Relaxed surfaces of Ag4CdGe2S7 (Cc)

Miller indices refer to the conventional cell with roughly a = 17.8 Å, b = 6.9 Å, c = 10.7 Å, beta = 93.2°. A slab's termination, or an adsorbate's site, needn't be the most stable one. Unless it was free, the lattice is the bulk crystal's, which may come from another functional.

A (010) slab with H added as an adsorbate (24 Ag, 6 Cd, 12 Ge, 1 H and 42 S atoms), relaxed in RPBE with the first 56 atoms held:
85
Lattice="10.9101 0 0 1.4803 18.1069 0 0 0 23.6041" pbc="T T F"
S 3.649 2.208 5.473
S 9.195 15.177 5.721
S 5.685 11.933 6.039
Ag 5.751 1.266 6.108
Ag 2.179 0.465 6.159
Ag 7.114 13.999 6.406
S 7.596 4.472 6.547
S 10.309 7.059 6.479
S 2.041 16.735 6.482
S 2.928 9.742 6.604
Ag 9.93 13.118 6.69
Ag 7.718 10.993 7.026
Ge 8.881 2.785 7.198
Ag 0.842 5.159 7.173
Cd 4.487 7.86 7.238
S 6.996 8.101 7.225
S 7.832 0.861 7.321
Ge 3.342 15.212 7.272
Ge 4.091 11.452 7.526
S 2.43 13.203 7.517
S 10.994 2.793 7.58
Ge 8.499 6.395 7.552
S 5.412 15.663 7.634
Cd 10.374 16.3 7.56
Ag 4.196 3.038 7.719
Ag 0.754 8.843 7.763
S 3.305 5.702 7.898
S 10.049 10.996 7.879
Ag 6.524 9.362 9.46
S 8.68 5.753 9.747
S 4.612 11.037 9.69
S 2.294 0.847 10.043
S 5.382 2.949 9.993
Ag 10.45 3.833 9.995
Ge 2.912 6.278 10.037
Ge 9.672 11.574 10.043
S 8.172 13.455 10.03
Cd 5.106 16.709 10.018
Ag 1.72 14.108 10.122
S 10.979 16.068 10.073
Ag 7.246 1.128 10.175
S 1.376 7.943 10.236
Ag 2.531 10.182 10.929
S 7.571 16.997 10.868
Ag 6.435 5.055 10.983
S 4.784 7.014 11.032
Ge 3.477 2.521 11.061
S 1.977 4.402 11.074
Cd 9.821 7.655 11.086
S 8.489 9.901 11.061
S 11.577 12.003 11.111
Ag 5.736 12.887 11.109
Ge 9.108 15.332 11.067
S 9.327 1.983 11.414
S 3.966 14.806 11.357
Ag 0.329 0.308 11.644
S 3.82 1.965 13.234
Ag 11.566 13.322 13.286
S 9.469 14.849 13.258
Ag 6.888 17.89 13.353
S 7.095 4.197 13.546
S 10.012 6.728 13.538
S 2.971 9.977 13.529
S 6.123 11.781 13.477
Ge 8.743 2.463 13.554
Cd 4.057 7.461 13.582
Ge 3.694 15.421 13.57
Ge 7.913 6.267 13.804
Cd 10.678 17.039 13.862
S 2.273 17.226 13.869
Ag 6.813 14.088 13.98
Ag 1.468 1.952 14.069
Ag 3.623 4.103 14.387
S 6.597 7.804 14.431
S 7.578 0.749 14.477
S 2.742 13.629 14.63
S 5.544 16.097 14.616
Ag 0.794 5.005 14.651
Ag 0.916 10.192 14.784
Ag 8.032 11.063 14.776
Ge 4.19 11.559 14.802
S 10.344 2.922 15.038
S 2.867 6.15 15.335
S 9.889 10.459 16.194
H 10.18 11.704 16.642

A (010) slab with H added as an adsorbate (24 Ag, 6 Cd, 12 Ge, 1 H and 42 S atoms, net moment 1 μB), relaxed in RPBE with the first 56 atoms held:
85
Lattice="10.9101 0 0 1.4803 18.1069 0 0 0 23.6041" pbc="T T F"
S 3.649 2.208 5.473
S 9.195 15.177 5.721
S 5.685 11.933 6.039
Ag 5.751 1.266 6.108
Ag 2.179 0.465 6.159
Ag 7.114 13.999 6.406
S 7.596 4.472 6.547
S 10.309 7.059 6.479
S 2.041 16.735 6.482
S 2.928 9.742 6.604
Ag 9.93 13.118 6.69
Ag 7.718 10.993 7.026
Ge 8.881 2.785 7.198
Ag 0.842 5.159 7.173
Cd 4.487 7.86 7.238
S 6.996 8.101 7.225
S 7.832 0.861 7.321
Ge 3.342 15.212 7.272
Ge 4.091 11.452 7.526
S 2.43 13.203 7.517
S 10.994 2.793 7.58
Ge 8.499 6.395 7.552
S 5.412 15.663 7.634
Cd 10.374 16.3 7.56
Ag 4.196 3.038 7.719
Ag 0.754 8.843 7.763
S 3.305 5.702 7.898
S 10.049 10.996 7.879
Ag 6.524 9.362 9.46
S 8.68 5.753 9.747
S 4.612 11.037 9.69
S 2.294 0.847 10.043
S 5.382 2.949 9.993
Ag 10.45 3.833 9.995
Ge 2.912 6.278 10.037
Ge 9.672 11.574 10.043
S 8.172 13.455 10.03
Cd 5.106 16.709 10.018
Ag 1.72 14.108 10.122
S 10.979 16.068 10.073
Ag 7.246 1.128 10.175
S 1.376 7.943 10.236
Ag 2.531 10.182 10.929
S 7.571 16.997 10.868
Ag 6.435 5.055 10.983
S 4.784 7.014 11.032
Ge 3.477 2.521 11.061
S 1.977 4.402 11.074
Cd 9.821 7.655 11.086
S 8.489 9.901 11.061
S 11.577 12.003 11.111
Ag 5.736 12.887 11.109
Ge 9.108 15.332 11.067
S 9.327 1.983 11.414
S 3.966 14.806 11.357
Ag 0.329 0.308 11.644
S 3.821 1.96 13.231
Ag 11.554 13.314 13.285
S 9.47 14.845 13.262
Ag 6.885 17.898 13.352
S 7.102 4.205 13.548
S 10.021 6.721 13.52
S 6.119 11.783 13.479
Ge 8.748 2.469 13.557
Cd 4.083 7.363 13.583
S 2.951 9.966 13.554
Ge 3.704 15.433 13.562
Ge 7.925 6.277 13.795
Cd 10.675 17.049 13.863
S 2.273 17.214 13.871
Ag 6.866 14.098 13.961
Ag 1.476 1.996 14.061
Ag 3.657 4.092 14.407
S 6.6 7.805 14.435
S 7.575 0.752 14.476
S 2.743 13.619 14.624
S 5.551 16.085 14.615
Ag 0.811 5.002 14.678
Ge 4.151 11.589 14.699
Ag 0.896 10.2 14.808
Ag 7.998 11.023 14.802
S 10.343 2.915 15.048
S 2.894 6.132 15.373
S 9.863 10.433 16.217
H 10.139 11.677 16.679

A (010) slab with H added as an adsorbate (24 Ag, 6 Cd, 12 Ge, 1 H and 42 S atoms), relaxed in RPBE with the first 56 atoms held:
85
Lattice="10.9101 0 0 1.4803 18.1069 0 0 0 23.6041" pbc="T T F"
S 3.649 2.208 5.473
S 9.195 15.177 5.721
S 5.685 11.933 6.039
Ag 5.751 1.266 6.108
Ag 2.179 0.465 6.159
Ag 7.114 13.999 6.406
S 7.596 4.472 6.547
S 10.309 7.059 6.479
S 2.041 16.735 6.482
S 2.928 9.742 6.604
Ag 9.93 13.118 6.69
Ag 7.718 10.993 7.026
Ge 8.881 2.785 7.198
Ag 0.842 5.159 7.173
Cd 4.487 7.86 7.238
S 6.996 8.101 7.225
S 7.832 0.861 7.321
Ge 3.342 15.212 7.272
Ge 4.091 11.452 7.526
S 2.43 13.203 7.517
S 10.994 2.793 7.58
Ge 8.499 6.395 7.552
S 5.412 15.663 7.634
Cd 10.374 16.3 7.56
Ag 4.196 3.038 7.719
Ag 0.754 8.843 7.763
S 3.305 5.702 7.898
S 10.049 10.996 7.879
Ag 6.524 9.362 9.46
S 8.68 5.753 9.747
S 4.612 11.037 9.69
S 2.294 0.847 10.043
S 5.382 2.949 9.993
Ag 10.45 3.833 9.995
Ge 2.912 6.278 10.037
Ge 9.672 11.574 10.043
S 8.172 13.455 10.03
Cd 5.106 16.709 10.018
Ag 1.72 14.108 10.122
S 10.979 16.068 10.073
Ag 7.246 1.128 10.175
S 1.376 7.943 10.236
Ag 2.531 10.182 10.929
S 7.571 16.997 10.868
Ag 6.435 5.055 10.983
S 4.784 7.014 11.032
Ge 3.477 2.521 11.061
S 1.977 4.402 11.074
Cd 9.821 7.655 11.086
S 8.489 9.901 11.061
S 11.577 12.003 11.111
Ag 5.736 12.887 11.109
Ge 9.108 15.332 11.067
S 9.327 1.983 11.414
S 3.966 14.806 11.357
Ag 0.329 0.308 11.644
S 3.84 1.974 13.231
S 9.475 14.817 13.247
Ge 4.171 11.981 13.299
Ag 6.911 17.91 13.33
Ag 10.531 12.421 13.421
Cd 4.062 7.259 13.524
Ge 8.779 2.423 13.567
S 7.138 4.185 13.551
S 10.042 6.774 13.556
S 3.271 9.873 13.612
Ge 3.705 15.437 13.578
S 6.399 11.996 13.733
Ge 7.994 6.209 13.89
Cd 10.679 16.99 13.871
S 2.253 17.203 13.873
Ag 6.997 14.384 14.035
Ag 1.498 1.944 14.074
Ag 3.642 4.094 14.411
S 7.596 0.722 14.486
Ag 7.486 9.876 14.465
S 2.905 13.532 14.541
S 5.493 16.22 14.645
Ag 0.806 4.986 14.675
S 6.57 7.588 14.738
Ag 1.212 10.255 14.743
S 10.367 2.897 15.056
S 9.838 10.792 15.249
S 2.88 6.14 15.376
H 9.802 11.604 16.331

A (010) slab with H added as an adsorbate (24 Ag, 6 Cd, 12 Ge, 1 H and 42 S atoms, net moment 1 μB), relaxed in RPBE with the first 56 atoms held:
85
Lattice="10.9101 0 0 1.4803 18.1069 0 0 0 23.6041" pbc="T T F"
S 3.649 2.208 5.473
S 9.195 15.177 5.721
S 5.685 11.933 6.039
Ag 5.751 1.266 6.108
Ag 2.179 0.465 6.159
Ag 7.114 13.999 6.406
S 7.596 4.472 6.547
S 10.309 7.059 6.479
S 2.041 16.735 6.482
S 2.928 9.742 6.604
Ag 9.93 13.118 6.69
Ag 7.718 10.993 7.026
Ge 8.881 2.785 7.198
Ag 0.842 5.159 7.173
Cd 4.487 7.86 7.238
S 6.996 8.101 7.225
S 7.832 0.861 7.321
Ge 3.342 15.212 7.272
Ge 4.091 11.452 7.526
S 2.43 13.203 7.517
S 10.994 2.793 7.58
Ge 8.499 6.395 7.552
S 5.412 15.663 7.634
Cd 10.374 16.3 7.56
Ag 4.196 3.038 7.719
Ag 0.754 8.843 7.763
S 3.305 5.702 7.898
S 10.049 10.996 7.879
Ag 6.524 9.362 9.46
S 8.68 5.753 9.747
S 4.612 11.037 9.69
S 2.294 0.847 10.043
S 5.382 2.949 9.993
Ag 10.45 3.833 9.995
Ge 2.912 6.278 10.037
Ge 9.672 11.574 10.043
S 8.172 13.455 10.03
Cd 5.106 16.709 10.018
Ag 1.72 14.108 10.122
S 10.979 16.068 10.073
Ag 7.246 1.128 10.175
S 1.376 7.943 10.236
Ag 2.531 10.182 10.929
S 7.571 16.997 10.868
Ag 6.435 5.055 10.983
S 4.784 7.014 11.032
Ge 3.477 2.521 11.061
S 1.977 4.402 11.074
Cd 9.821 7.655 11.086
S 8.489 9.901 11.061
S 11.577 12.003 11.111
Ag 5.736 12.887 11.109
Ge 9.108 15.332 11.067
S 9.327 1.983 11.414
S 3.966 14.806 11.357
Ag 0.329 0.308 11.644
S 3.834 1.964 13.229
S 9.463 14.82 13.25
Ge 4.06 11.954 13.309
Ag 6.895 17.887 13.334
Ag 10.568 12.454 13.425
Cd 4.054 7.234 13.523
Ge 8.775 2.421 13.566
S 7.132 4.183 13.553
S 10.042 6.765 13.553
Ge 3.682 15.424 13.576
S 3.224 9.836 13.686
S 6.304 11.991 13.673
Ge 7.99 6.208 13.873
Cd 10.666 16.994 13.882
S 2.24 17.198 13.872
Ag 6.984 14.365 13.994
Ag 1.491 1.943 14.073
Ag 3.638 4.079 14.417
Ag 7.445 9.886 14.386
S 7.581 0.725 14.483
S 2.85 13.54 14.561
S 5.475 16.194 14.645
Ag 0.802 4.972 14.686
S 6.564 7.589 14.711
Ag 1.143 10.215 14.772
S 10.358 2.887 15.061
S 9.775 10.824 15.208
S 2.877 6.124 15.385
H 9.736 11.594 16.319

A (010) slab (24 Ag, 6 Cd, 12 Ge and 42 S atoms), relaxed in RPBE with the first 56 atoms held:
84
Lattice="10.9101 0 0 1.4803 18.1069 0 0 0 23.6041" pbc="T T F"
S 3.649 2.208 5.473
S 9.195 15.177 5.721
S 5.685 11.933 6.039
Ag 5.751 1.266 6.108
Ag 2.179 0.465 6.159
Ag 7.114 13.999 6.406
S 7.596 4.472 6.547
S 10.309 7.059 6.479
S 2.041 16.735 6.482
S 2.928 9.742 6.604
Ag 9.93 13.118 6.69
Ag 7.718 10.993 7.026
Ge 8.881 2.785 7.198
Ag 0.842 5.159 7.173
Cd 4.487 7.86 7.238
S 6.996 8.101 7.225
S 7.832 0.861 7.321
Ge 3.342 15.212 7.272
Ge 4.091 11.452 7.526
S 2.43 13.203 7.517
S 10.994 2.793 7.58
Ge 8.499 6.395 7.552
S 5.412 15.663 7.634
Cd 10.374 16.3 7.56
Ag 4.196 3.038 7.719
Ag 0.754 8.843 7.763
S 3.305 5.702 7.898
S 10.049 10.996 7.879
Ag 6.524 9.362 9.46
S 8.68 5.753 9.747
S 4.612 11.037 9.69
S 2.294 0.847 10.043
S 5.382 2.949 9.993
Ag 10.45 3.833 9.995
Ge 2.912 6.278 10.037
Ge 9.672 11.574 10.043
S 8.172 13.455 10.03
Cd 5.106 16.709 10.018
Ag 1.72 14.108 10.122
S 10.979 16.068 10.073
Ag 7.246 1.128 10.175
S 1.376 7.943 10.236
Ag 2.531 10.182 10.929
S 7.571 16.997 10.868
Ag 6.435 5.055 10.983
S 4.784 7.014 11.032
Ge 3.477 2.521 11.061
S 1.977 4.402 11.074
Cd 9.821 7.655 11.086
S 8.489 9.901 11.061
S 11.577 12.003 11.111
Ag 5.736 12.887 11.109
Ge 9.108 15.332 11.067
S 9.327 1.983 11.414
S 3.966 14.806 11.357
Ag 0.329 0.308 11.644
S 3.856 1.942 13.225
S 9.502 14.754 13.205
Ag 6.951 17.897 13.342
Ag 10.396 12.085 13.386
S 10.131 6.604 13.467
Cd 4.177 7.245 13.543
S 6.283 11.848 13.524
Ge 8.806 2.398 13.578
S 7.146 4.15 13.586
Ge 3.783 15.448 13.552
Ge 8.061 6.158 13.831
S 3.124 9.912 13.783
Ge 4.169 11.839 13.904
Ag 7.04 14.214 13.931
Cd 10.683 16.913 13.868
S 2.282 17.155 13.879
Ag 1.525 1.935 14.077
Ag 3.734 4.064 14.413
S 7.642 0.689 14.5
S 6.757 7.683 14.609
S 2.879 13.523 14.551
S 5.594 16.111 14.624
Ag 0.921 4.938 14.7
Ag 8.383 9.512 14.951
Ag 1.043 10.31 14.994
S 10.401 2.874 15.065
S 2.998 6.123 15.382
S 9.855 11.256 15.634
